Relaxed structures: P63/m Ba4Ta2O9(0001) on P63/mmc MoTe2(0001)

2 cells of Ba4Ta2O9(0001) on 6 of MoTe2(0001), with [11-20] along [1-100]; the film is strained by +1.2% and +1.2% in the plane and −1.2% along its normal. The learned potential PET-MAD placed the film on the substrate, for up to three pairs of terminations. DFT then relaxed up to 6 Å on each side of the interface, with the rest of the substrate held and the rest of the film rigid, and the same atoms of each slab alone.

The interface (24 Ba, 24 Mo, 54 O, 12 Ta and 48 Te atoms), relaxed in r2SCAN+rVV10:
162
Lattice="0 6.1415 0 -10.6375 0 0 0 0 64.8" pbc="T T F"
Te -8.87 1.024 6.644
Te -5.324 1.024 6.644
Te -1.778 1.024 6.644
Te -7.097 4.094 6.644
Te -3.551 4.094 6.644
Te -0.005 4.094 6.644
Mo -7.099 2.048 8.433
Mo -3.553 2.048 8.433
Mo -0.007 2.048 8.433
Mo -8.871 5.119 8.433
Mo -5.326 5.119 8.433
Mo -1.78 5.119 8.433
Te -8.87 1.024 10.227
Te -5.325 1.024 10.227
Te -1.779 1.024 10.227
Te -7.098 4.094 10.227
Te -3.552 4.094 10.227
Te -0.006 4.094 10.227
Te -7.092 2.047 13.705
Te -3.546 2.047 13.705
Te 0 2.047 13.705
Te -8.865 5.118 13.705
Te -5.319 5.118 13.705
Te -1.773 5.118 13.705
Mo -8.865 1.024 15.501
Mo -5.319 1.024 15.501
Mo -1.773 1.024 15.501
Mo -7.092 4.094 15.501
Mo -3.546 4.094 15.501
Mo 0 4.094 15.501
Te -7.092 2.047 17.296
Te -3.546 2.047 17.296
Te 0 2.047 17.296
Te -8.865 5.118 17.296
Te -5.319 5.118 17.296
Te -1.773 5.118 17.296
Te -8.865 1.024 20.825
Te -5.319 1.024 20.825
Te -1.773 1.024 20.825
Te -7.092 4.094 20.825
Te -3.546 4.094 20.825
Te 0 4.094 20.825
Mo -7.092 2.047 22.62
Mo -3.546 2.047 22.62
Mo 0 2.047 22.62
Mo -8.865 5.118 22.62
Mo -5.319 5.118 22.62
Mo -1.773 5.118 22.62
Te -8.865 1.024 24.416
Te -5.319 1.024 24.416
Te -1.773 1.024 24.416
Te -7.092 4.094 24.416
Te -3.546 4.094 24.416
Te 0 4.094 24.416
Te -7.106 2.035 27.902
Te -3.538 2.034 27.9
Te -0.001 2.04 27.903
Te -8.883 5.106 27.9
Te -5.326 5.111 27.894
Te -1.759 5.107 27.896
Mo -8.885 1.002 29.698
Mo -5.323 1.017 29.689
Mo -1.756 1.003 29.696
Mo -7.113 4.093 29.687
Mo -3.534 4.097 29.679
Mo -0.003 4.077 29.713
Te -7.119 2.047 31.463
Te -0.003 2.029 31.517
Te -3.521 2.052 31.452
Te -8.873 5.106 31.513
Te -5.322 5.089 31.455
Te -1.774 5.108 31.509
Ba -5.257 1.018 34.455
O -5.64 5.14 35.721
O -8.525 4.639 35.822
O -3.384 1.502 35.867
O -6.641 2.377 35.858
O -0.556 2.367 35.901
O -1.168 5.651 35.857
Ba -8.932 1.051 36.209
Ba -3.253 4.147 36.334
Ta -1.667 1.097 36.681
Ta -6.972 4.106 36.665
Ba -10.508 4.144 37.989
O -7.383 5.601 38.127
O -0.147 0.783 38.161
O -2.165 2.561 38.205
O -8.01 3 38.153
O -5.439 3.794 38.172
O -2.702 6.064 38.187
Ba -5.181 1.089 38.292
Ta -6.965 4.144 39.643
Ta -1.64 1.072 39.661
Ba -8.736 1.074 40.098
Ba -3.417 4.144 40.098
O -3.281 1.533 40.491
O -0.45 2.258 40.509
O -6.509 2.502 40.482
O -8.599 4.604 40.491
O -5.769 5.329 40.509
O -1.19 5.573 40.482
Ba -5.185 1.076 42.222
Ba -10.503 4.147 42.222
O -7.093 0.624 43.947
O -4.606 2.967 43.934
O -1.774 3.695 43.947
O -9.925 6.038 43.934
O -9.183 2.723 43.963
O -3.864 5.794 43.963
Ba -1.64 1.078 44.344
Ba -6.959 4.149 44.344
Ta -8.728 1.079 44.792
Ta -3.409 4.15 44.792
Ba -5.183 1.07 46.276
O -10.247 1.383 46.276
O -7.692 2.232 46.276
O -2.924 2.674 46.275
Ba -10.502 4.141 46.276
O -4.928 4.454 46.276
O -2.373 5.303 46.276
O -8.243 5.744 46.275
Ta -8.73 1.078 47.761
Ta -3.411 4.149 47.761
Ba -1.639 1.078 48.206
Ba -6.957 4.149 48.206
O -7.094 0.62 48.604
O -9.185 2.722 48.591
O -4.606 2.966 48.619
O -1.775 3.691 48.604
O -3.866 5.793 48.591
O -9.925 6.036 48.619
Ba -5.187 1.077 50.331
Ba -10.506 4.147 50.331
O -0.451 2.253 52.038
O -5.77 5.324 52.038
O -3.281 1.531 52.06
O -6.51 2.498 52.075
O -8.6 4.602 52.06
O -1.191 5.568 52.075
Ba -8.737 1.07 52.457
Ba -3.419 4.141 52.457
Ta -1.646 1.071 52.902
Ta -6.964 4.142 52.902
Ba -10.505 4.156 54.288
O -0.112 0.736 54.392
O -2.061 2.533 54.415
O -8.034 2.993 54.365
O -5.47 3.864 54.393
O -7.505 5.631 54.355
O -2.666 6.066 54.415
Ba -5.191 1.077 54.589
Ta -1.64 1.054 55.89
Ta -6.995 4.171 55.872
Ba -8.58 1.088 56.228
Ba -3.604 4.139 56.352
O -5.887 5.437 56.644
O -3.212 1.578 56.695
O -6.49 2.575 56.667
O -8.708 4.558 56.724
O -1.286 5.487 56.755
O -0.341 2.138 56.855
Ba -10.552 4.126 58.164

The strained slab of P63/m Ba4Ta2O9(0001) alone (24 Ba, 54 O and 12 Ta atoms), relaxed in r2SCAN+rVV10:
90
Lattice="0 6.1415 0 -10.6375 0 0 0 0 38.4" pbc="T T F"
Ba -5.231 1.032 7.316
O -5.652 5.178 8.604
O -6.601 2.393 8.732
O -3.393 1.485 8.762
O -0.559 2.356 8.831
O -8.524 4.635 8.77
O -1.175 5.639 8.806
Ba -8.922 1.056 9.156
Ba -3.257 4.151 9.278
Ta -1.674 1.094 9.606
Ta -6.955 4.11 9.578
Ba -10.505 4.142 10.907
O -7.371 5.602 11.049
O -0.146 0.784 11.087
O -2.173 2.557 11.123
O -7.984 2.991 11.062
O -5.427 3.807 11.077
O -2.709 6.065 11.116
Ba -5.174 1.094 11.211
Ta -1.635 1.073 12.585
Ta -6.959 4.149 12.564
Ba -8.729 1.075 13.02
Ba -3.411 4.146 13.02
O -3.274 1.535 13.413
O -0.444 2.26 13.431
O -6.502 2.503 13.404
O -8.593 4.606 13.413
O -5.762 5.33 13.431
O -1.183 5.574 13.404
Ba -5.178 1.078 15.144
Ba -10.497 4.148 15.144
O -7.086 0.625 16.868
O -9.177 2.725 16.885
O -4.6 2.969 16.855
O -1.768 3.696 16.868
O -3.858 5.796 16.885
O -9.919 6.04 16.855
Ba -1.634 1.08 17.266
Ba -6.952 4.15 17.266
Ta -8.721 1.081 17.714
Ta -3.403 4.152 17.714
Ba -5.177 1.072 19.198
O -10.241 1.385 19.198
O -7.685 2.234 19.198
O -2.918 2.675 19.197
Ba -10.496 4.143 19.198
O -4.922 4.456 19.198
O -2.367 5.305 19.198
O -8.236 5.746 19.197
Ta -8.723 1.08 20.683
Ta -3.405 4.151 20.683
Ba -1.632 1.08 21.128
Ba -6.951 4.151 21.128
O -7.088 0.622 21.525
O -9.179 2.724 21.512
O -4.6 2.967 21.541
O -1.769 3.693 21.525
O -3.86 5.794 21.512
O -9.919 6.038 21.541
Ba -5.18 1.078 23.253
Ba -10.499 4.149 23.253
O -3.275 1.532 24.982
O -0.445 2.255 24.96
O -6.503 2.499 24.996
O -8.594 4.603 24.982
O -5.763 5.326 24.96
O -1.185 5.57 24.996
Ba -8.731 1.072 25.379
Ba -3.412 4.143 25.379
Ta -1.639 1.073 25.824
Ta -6.958 4.144 25.824
Ba -10.499 4.157 27.21
O -0.106 0.738 27.314
O -2.054 2.535 27.337
O -8.027 2.995 27.287
O -5.463 3.866 27.315
O -7.499 5.633 27.277
O -2.66 6.068 27.337
Ba -5.185 1.079 27.511
Ta -1.633 1.056 28.812
Ta -6.989 4.173 28.794
Ba -8.574 1.09 29.15
Ba -3.598 4.141 29.274
O -3.205 1.579 29.617
O -6.483 2.576 29.589
O -8.702 4.559 29.646
O -5.881 5.439 29.566
O -1.28 5.489 29.677
O -0.334 2.14 29.776
Ba -10.545 4.128 31.085
